Relaxed crystal structures

MgZrPt4 (F-43m), relaxed in r2SCAN:
{"group": "F-43m", "cell": {"a": 7.45}, "sites": [["Mg", "4a", 0, 0, 0], ["Zr", "4c", 0.25, 0.25, 0.25], ["Pt", "16e", 0.6254, 0.6254, 0.6254]]}

MgZrRh (P4/nmm), relaxed in r2SCAN:
{"group": "P4/nmm", "origin": 2, "cell": {"a": 3.271, "c": 10.198}, "sites": [["Mg", "2c", 0.25, 0.25, 0.0969], ["Zr", "2c", 0.25, 0.25, 0.3972], ["Rh", "2c", 0.25, 0.25, 0.7493]]}

MgZr2Cd (P4mm), relaxed in r2SCAN:
{"group": "P4mm", "cell": {"a": 3.155, "c": 8.867}, "sites": [["Mg", "1a", 0, 0, 0], ["Zr", "1a", 0, 0, 0.4781], ["Zr", "1b", 0.5, 0.5, 0.7329], ["Cd", "1b", 0.5, 0.5, 0.2271]]}
